Relaxed structures from a DFT study of acetylacetone (enol) adsorbed on bare monoclinic WO3(001)

They can include metastable forms and reference structures, such as a clean host or a free molecule. Learned potentials proposed many of the starting structures, and made any amorphous part.

A slab (C5H8O98W32), relaxed in r2SCAN+rVV10 with the first 64 atoms held:
143
Lattice="10.4162 0 0 -0.0416 10.4161 0 0 0 37" pbc="T T F"
O 4.424 1.112 5
O 9.318 1.441 5.007
O 9.612 6.32 5
O 4.089 6.649 5.007
W 4.149 1.048 6.661
W 9.277 1.123 6.662
O 8.126 4.812 6.746
O 2.88 4.854 6.699
W 4.048 6.331 6.662
W 9.336 6.256 6.661
O 2.897 10.02 6.746
O 8.067 10.062 6.699
O 2.665 2.281 6.782
O 5.561 5.127 6.781
O 7.852 7.489 6.782
O 0.332 10.335 6.781
O 7.856 2.3 7.171
O 0.109 2.528 7.24
O 5.28 2.561 7.194
O 0.368 5.108 7.168
O 2.628 7.508 7.171
O 5.297 7.737 7.24
O 0.051 7.769 7.194
O 5.555 10.316 7.168
W 1.564 3.659 7.407
W 6.673 3.763 7.408
W 6.751 8.867 7.407
W 1.444 8.971 7.408
O 9.296 0.739 8.964
O 3.805 1.02 8.976
O 4.067 5.947 8.964
O 8.992 6.228 8.976
O 1.916 3.687 9.095
O 6.723 4.072 9.104
O 7.103 8.895 9.095
O 1.494 9.28 9.104
W 4.215 0.994 10.665
W 9.344 1.102 10.664
O 0.459 2.131 10.727
O 5.624 2.179 10.667
O 8.207 2.538 10.728
O 0.05 4.708 10.725
W 9.402 6.202 10.665
W 4.115 6.31 10.664
O 5.646 7.339 10.727
O 0.395 7.387 10.667
O 2.978 7.746 10.728
O 5.237 9.916 10.725
O 3.039 2.491 11.233
O 5.211 4.751 11.222
O 2.626 5.152 11.223
O 8.226 7.699 11.233
O -0.018 9.959 11.222
O 7.813 10.36 11.223
W 1.601 3.622 11.293
W 6.707 3.693 11.293
O 7.883 5.107 11.284
W 6.788 8.83 11.293
W 1.478 8.902 11.293
O 2.654 10.315 11.284
O 4.554 1.029 12.857
O 9.432 1.367 12.868
O 9.741 6.237 12.857
O 4.203 6.575 12.868
O 6.737 3.259 12.979
O 1.197 3.585 12.987
O 1.504 8.46 12.976
O 6.387 8.787 12.987
W 9.45 0.913 14.547
W 4.154 0.98 14.548
O 3.065 4.712 14.535
W 4.222 6.125 14.549
O 8.244 9.92 14.527
O 2.719 2.119 14.591
O 8.323 4.675 14.63
O 5.737 5.087 14.632
W 9.35 6.191 14.565
O 7.919 7.335 14.628
O 3.096 9.871 14.591
O 0.508 10.291 14.623
O 7.963 2.089 15.104
O 5.291 2.49 15.118
O 0.497 5.116 15.121
O 2.737 7.293 15.105
O 0.074 7.699 15.135
O 5.679 10.329 15.107
O 0.131 2.433 15.192
W 6.813 3.516 15.177
W 1.54 3.602 15.165
O 5.319 7.646 15.187
W 1.593 8.728 15.174
W 6.725 8.817 15.175
O 9.39 0.518 16.7
O 3.84 0.906 16.719
O 4.18 5.763 16.734
O 2.011 3.564 16.841
O 9.071 6.136 16.797
O 6.857 3.876 16.88
O 7.145 8.813 16.864
O 1.682 9.122 16.868
W 4.235 0.915 18.399
W 9.468 0.868 18.387
W 4.247 6.078 18.43
O 0.492 2.014 18.542
O 0.194 4.642 18.502
W 9.482 6.126 18.492
O 0.469 7.329 18.489
O 5.652 2.077 18.565
O 8.315 2.327 18.636
O 5.665 7.245 18.614
O 5.342 9.893 18.623
O 3.088 7.534 18.718
O 0.12 9.908 19.026
O 3.12 2.314 19.063
W 1.646 3.504 19.102
W 6.879 3.522 19.142
O 5.35 4.693 19.066
O 2.788 5.005 19.089
O 8.046 4.956 19.111
O 8.288 7.549 19.054
W 1.643 8.747 19.146
W 6.849 8.736 19.146
O 2.832 10.197 19.146
O 7.983 10.237 19.095
O 1.253 3.442 20.749
O 10.103 6.081 20.67
O 6.846 3.176 20.804
O 1.541 8.446 20.808
O 6.512 8.681 20.807
H 1.408 6.03 21.065
H 7.626 6.616 21.282
O 2.066 5.94 21.797
C 9.599 6.023 21.837
H 7.775 4.969 21.893
C 8.124 5.999 22.025
C 1.394 5.891 22.918
C 0.019 5.943 22.976
H 7.85 6.327 23.025
H 9.966 5.899 23.947
H 2.863 4.866 24.033
C 2.257 5.771 24.118
H 2.946 6.617 24.153
H 1.672 5.735 25.033

A slab (C5H8O98W32), relaxed in r2SCAN+rVV10 with the first 64 atoms held:
143
Lattice="10.4162 0 0 -0.0416 10.4161 0 0 0 37" pbc="T T F"
O 4.424 1.112 5
O 9.318 1.441 5.007
O 9.612 6.32 5
O 4.089 6.649 5.007
W 4.149 1.048 6.661
W 9.277 1.123 6.662
O 8.126 4.812 6.746
O 2.88 4.854 6.699
W 4.048 6.331 6.662
W 9.336 6.256 6.661
O 2.897 10.02 6.746
O 8.067 10.062 6.699
O 2.665 2.281 6.782
O 5.561 5.127 6.781
O 7.852 7.489 6.782
O 0.332 10.335 6.781
O 7.856 2.3 7.171
O 0.109 2.528 7.24
O 5.28 2.561 7.194
O 0.368 5.108 7.168
O 2.628 7.508 7.171
O 5.297 7.737 7.24
O 0.051 7.769 7.194
O 5.555 10.316 7.168
W 1.564 3.659 7.407
W 6.673 3.763 7.408
W 6.751 8.867 7.407
W 1.444 8.971 7.408
O 9.296 0.739 8.964
O 3.805 1.02 8.976
O 4.067 5.947 8.964
O 8.992 6.228 8.976
O 1.916 3.687 9.095
O 6.723 4.072 9.104
O 7.103 8.895 9.095
O 1.494 9.28 9.104
W 4.215 0.994 10.665
W 9.344 1.102 10.664
O 0.459 2.131 10.727
O 5.624 2.179 10.667
O 8.207 2.538 10.728
O 0.05 4.708 10.725
W 9.402 6.202 10.665
W 4.115 6.31 10.664
O 5.646 7.339 10.727
O 0.395 7.387 10.667
O 2.978 7.746 10.728
O 5.237 9.916 10.725
O 3.039 2.491 11.233
O 5.211 4.751 11.222
O 2.626 5.152 11.223
O 8.226 7.699 11.233
O -0.018 9.959 11.222
O 7.813 10.36 11.223
W 1.601 3.622 11.293
W 6.707 3.693 11.293
O 7.883 5.107 11.284
W 6.788 8.83 11.293
W 1.478 8.902 11.293
O 2.654 10.315 11.284
O 4.554 1.029 12.857
O 9.432 1.367 12.868
O 9.741 6.237 12.857
O 4.203 6.575 12.868
O 6.737 3.258 12.978
O 1.197 3.585 12.987
O 1.504 8.46 12.976
O 6.387 8.787 12.987
W 9.45 0.912 14.546
W 4.154 0.98 14.547
O 3.065 4.711 14.535
W 4.222 6.124 14.548
O 8.244 9.92 14.527
O 2.719 2.119 14.591
O 8.324 4.674 14.63
O 5.738 5.087 14.631
W 9.35 6.191 14.565
O 7.918 7.335 14.628
O 3.096 9.87 14.59
O 0.508 10.291 14.622
O 7.963 2.088 15.104
O 5.291 2.49 15.118
O 0.497 5.116 15.121
O 2.737 7.293 15.106
O 0.075 7.699 15.135
O 5.679 10.329 15.107
O 0.131 2.433 15.192
W 6.813 3.516 15.176
W 1.54 3.602 15.165
O 5.32 7.646 15.187
W 1.594 8.727 15.173
W 6.724 8.817 15.175
O 9.391 0.516 16.7
O 3.84 0.906 16.718
O 4.181 5.762 16.734
O 2.011 3.564 16.841
O 9.071 6.136 16.797
O 6.858 3.876 16.88
O 7.145 8.813 16.864
O 1.683 9.122 16.867
W 4.235 0.916 18.399
W 9.47 0.866 18.387
W 4.248 6.075 18.429
O 0.492 2.013 18.542
O 0.194 4.642 18.503
W 9.482 6.127 18.492
O 0.469 7.329 18.488
O 5.652 2.077 18.563
O 8.316 2.326 18.636
O 5.665 7.245 18.614
O 5.341 9.894 18.623
O 3.089 7.533 18.716
O 0.121 9.907 19.026
O 3.12 2.314 19.062
W 1.645 3.504 19.101
W 6.882 3.52 19.141
O 5.351 4.692 19.065
O 2.789 5.005 19.088
O 8.046 4.956 19.112
O 8.288 7.549 19.052
W 1.646 8.745 19.145
W 6.848 8.736 19.145
O 2.833 10.197 19.146
O 7.983 10.237 19.095
O 1.254 3.442 20.749
O 10.102 6.084 20.671
O 6.846 3.174 20.802
O 1.543 8.444 20.808
O 6.513 8.681 20.807
H 1.406 6.037 21.066
H 7.627 6.617 21.285
O 2.064 5.935 21.796
C 9.598 6.014 21.837
H 7.769 4.967 21.889
C 8.123 5.994 22.025
C 1.392 5.867 22.916
C 0.017 5.92 22.974
H 7.851 6.319 23.027
H 9.964 5.863 23.945
H 2.853 4.814 24.016
C 2.256 5.723 24.113
H 2.953 6.562 24.159
H 1.672 5.68 25.028

A slab (C5H8O98W32), relaxed in r2SCAN+rVV10 with the first 64 atoms held:
143
Lattice="10.4162 0 0 -0.0416 10.4161 0 0 0 37" pbc="T T F"
O 4.424 1.112 5
O 9.318 1.441 5.007
O 9.612 6.32 5
O 4.089 6.649 5.007
W 4.149 1.048 6.661
W 9.277 1.123 6.662
O 8.126 4.812 6.746
O 2.88 4.854 6.699
W 4.048 6.331 6.662
W 9.336 6.256 6.661
O 2.897 10.02 6.746
O 8.067 10.062 6.699
O 2.665 2.281 6.782
O 5.561 5.127 6.781
O 7.852 7.489 6.782
O 0.332 10.335 6.781
O 7.856 2.3 7.171
O 0.109 2.528 7.24
O 5.28 2.561 7.194
O 0.368 5.108 7.168
O 2.628 7.508 7.171
O 5.297 7.737 7.24
O 0.051 7.769 7.194
O 5.555 10.316 7.168
W 1.564 3.659 7.407
W 6.673 3.763 7.408
W 6.751 8.867 7.407
W 1.444 8.971 7.408
O 9.296 0.739 8.964
O 3.805 1.02 8.976
O 4.067 5.947 8.964
O 8.992 6.228 8.976
O 1.916 3.687 9.095
O 6.723 4.072 9.104
O 7.103 8.895 9.095
O 1.494 9.28 9.104
W 4.215 0.994 10.665
W 9.344 1.102 10.664
O 0.459 2.131 10.727
O 5.624 2.179 10.667
O 8.207 2.538 10.728
O 0.05 4.708 10.725
W 9.402 6.202 10.665
W 4.115 6.31 10.664
O 5.646 7.339 10.727
O 0.395 7.387 10.667
O 2.978 7.746 10.728
O 5.237 9.916 10.725
O 3.039 2.491 11.233
O 5.211 4.751 11.222
O 2.626 5.152 11.223
O 8.226 7.699 11.233
O -0.018 9.959 11.222
O 7.813 10.36 11.223
W 1.601 3.622 11.293
W 6.707 3.693 11.293
O 7.883 5.107 11.284
W 6.788 8.83 11.293
W 1.478 8.902 11.293
O 2.654 10.315 11.284
O 4.554 1.029 12.857
O 9.432 1.367 12.868
O 9.741 6.237 12.857
O 4.203 6.575 12.868
O 6.742 3.249 12.976
O 1.204 3.585 12.987
O 1.507 8.455 12.976
O 6.398 8.787 12.99
W 9.469 0.916 14.549
W 4.153 0.979 14.547
O 3.075 4.709 14.547
W 4.241 6.12 14.547
O 2.721 2.126 14.608
O 8.333 4.666 14.618
O 5.754 5.083 14.61
W 9.355 6.184 14.565
O 3.096 9.871 14.584
O 8.258 9.922 14.554
O 0.517 10.291 14.614
O 7.926 7.332 14.66
O 7.969 2.079 15.113
O 5.295 2.492 15.122
O 0.509 5.125 15.101
O 2.747 7.289 15.115
O 0.078 7.697 15.138
O 5.676 10.335 15.091
O 0.133 2.443 15.181
W 6.823 3.506 15.173
W 1.548 3.61 15.177
O 5.326 7.647 15.18
W 1.601 8.716 15.171
W 6.728 8.827 15.173
O 9.469 0.545 16.734
O 3.828 0.9 16.714
O 4.233 5.731 16.71
O 9.116 6.07 16.809
O 1.961 3.59 16.868
O 6.882 3.879 16.873
O 7.11 8.855 16.868
O 1.682 9.121 16.864
W 9.525 0.841 18.433
W 4.211 0.962 18.396
W 4.295 6.049 18.404
O 5.68 2.06 18.51
W 9.443 6.175 18.518
O 0.481 7.305 18.498
O 5.677 7.245 18.623
O 3.126 7.543 18.627
O 0.515 2.017 18.681
O 8.357 2.329 18.663
O 0.172 4.656 18.697
O 5.325 9.908 18.676
O 8.268 7.596 18.927
O 3.144 2.353 19.03
O 5.362 4.664 19.029
O 0.142 9.862 19.045
W 6.913 3.489 19.128
O 2.814 5.039 19.084
O 8.027 4.97 19.135
W 1.713 8.703 19.125
W 6.807 8.787 19.142
O 2.831 10.209 19.142
O 7.993 10.252 19.104
W 1.64 3.568 19.171
O 9.757 6.441 20.741
O 6.811 3.127 20.782
O 1.428 3.481 20.848
O 1.653 8.349 20.781
O 6.542 8.669 20.813
H 9.345 3.96 21.137
H 9.714 8.131 21.074
O 9.374 8.831 21.688
C 9.298 5.977 21.835
C 9.251 4.508 22.068
H 8.338 4.22 22.586
H 10.105 4.241 22.698
C 8.872 8.221 22.731
C 8.862 6.848 22.858
H 7.441 9.645 23.29
C 8.3 9.142 23.74
H 8.458 6.418 23.762
H 9.031 9.91 23.997
H 7.981 8.613 24.634

A slab (C5H8O98W32), relaxed in r2SCAN+rVV10 with the first 64 atoms held:
143
Lattice="10.4162 0 0 -0.0416 10.4161 0 0 0 37" pbc="T T F"
O 4.424 1.112 5
O 9.318 1.441 5.007
O 9.612 6.32 5
O 4.089 6.649 5.007
W 4.149 1.048 6.661
W 9.277 1.123 6.662
O 8.126 4.812 6.746
O 2.88 4.854 6.699
W 4.048 6.331 6.662
W 9.336 6.256 6.661
O 2.897 10.02 6.746
O 8.067 10.062 6.699
O 2.665 2.281 6.782
O 5.561 5.127 6.781
O 7.852 7.489 6.782
O 0.332 10.335 6.781
O 7.856 2.3 7.171
O 0.109 2.528 7.24
O 5.28 2.561 7.194
O 0.368 5.108 7.168
O 2.628 7.508 7.171
O 5.297 7.737 7.24
O 0.051 7.769 7.194
O 5.555 10.316 7.168
W 1.564 3.659 7.407
W 6.673 3.763 7.408
W 6.751 8.867 7.407
W 1.444 8.971 7.408
O 9.296 0.739 8.964
O 3.805 1.02 8.976
O 4.067 5.947 8.964
O 8.992 6.228 8.976
O 1.916 3.687 9.095
O 6.723 4.072 9.104
O 7.103 8.895 9.095
O 1.494 9.28 9.104
W 4.215 0.994 10.665
W 9.344 1.102 10.664
O 0.459 2.131 10.727
O 5.624 2.179 10.667
O 8.207 2.538 10.728
O 0.05 4.708 10.725
W 9.402 6.202 10.665
W 4.115 6.31 10.664
O 5.646 7.339 10.727
O 0.395 7.387 10.667
O 2.978 7.746 10.728
O 5.237 9.916 10.725
O 3.039 2.491 11.233
O 5.211 4.751 11.222
O 2.626 5.152 11.223
O 8.226 7.699 11.233
O -0.018 9.959 11.222
O 7.813 10.36 11.223
W 1.601 3.622 11.293
W 6.707 3.693 11.293
O 7.883 5.107 11.284
W 6.788 8.83 11.293
W 1.478 8.902 11.293
O 2.654 10.315 11.284
O 4.554 1.029 12.857
O 9.432 1.367 12.868
O 9.741 6.237 12.857
O 4.203 6.575 12.868
O 6.742 3.248 12.975
O 1.202 3.596 12.988
O 1.514 8.459 12.977
O 6.388 8.807 12.988
W 4.246 6.128 14.549
W 9.33 6.204 14.549
W 9.473 0.923 14.551
W 4.148 0.997 14.55
O 2.721 2.138 14.606
O 3.061 4.725 14.558
O 8.319 4.674 14.612
O 5.746 5.08 14.608
O 7.906 7.35 14.597
O 3.093 9.884 14.619
O 8.251 9.934 14.569
O 0.513 10.289 14.613
O 7.973 2.085 15.122
O 5.296 2.493 15.121
O 0.477 5.128 15.129
O 2.746 7.292 15.125
O 0.068 7.697 15.122
O 5.667 10.339 15.125
O 0.135 2.445 15.175
W 6.827 3.509 15.182
W 1.537 3.633 15.177
O 5.321 7.652 15.174
W 1.597 8.716 15.176
W 6.723 8.84 15.18
O 9.485 0.552 16.748
O 4.269 5.733 16.723
O 8.975 6.156 16.73
O 3.827 0.953 16.76
O 1.958 3.598 16.866
O 6.877 3.877 16.881
O 7.13 8.808 16.87
O 1.644 9.099 16.872
W 9.528 0.842 18.449
W 4.302 6.052 18.419
W 9.344 6.187 18.415
W 4.158 0.978 18.454
O 5.639 2.091 18.633
O 0.154 4.733 18.615
O 0.41 7.295 18.557
O 3.103 7.526 18.607
O 0.484 2.068 18.671
O 8.324 2.314 18.68
O 5.67 7.274 18.664
O 5.342 9.944 18.698
O 3.077 2.352 19.09
O 5.396 4.7 19.07
O 2.827 5.033 19.07
O 8.071 4.969 19.142
O 8.276 7.558 19.056
W 1.68 8.664 19.145
O 0.164 9.895 19.073
O 2.836 10.168 19.141
O 8.007 10.226 19.079
W 6.912 3.47 19.186
W 1.586 3.617 19.152
W 6.778 8.806 19.18
O 6.876 3.166 20.845
O 1.293 3.616 20.816
O 1.654 8.283 20.785
O 6.537 8.748 20.851
H 9.844 1.731 21.22
H 8.867 0.238 21.545
H 1.803 1.621 21.577
H 4.207 1.407 21.749
H 4.634 10.089 21.714
C 9.581 0.958 21.95
C 1.681 0.721 22.156
C 4.187 0.462 22.294
C 0.378 0.23 22.467
C 2.795 0.053 22.615
H 9.08 1.463 22.78
H 4.77 0.572 23.211
O 0.172 9.623 23.165
H 1.632 9.243 23.442
O 2.644 9.398 23.359
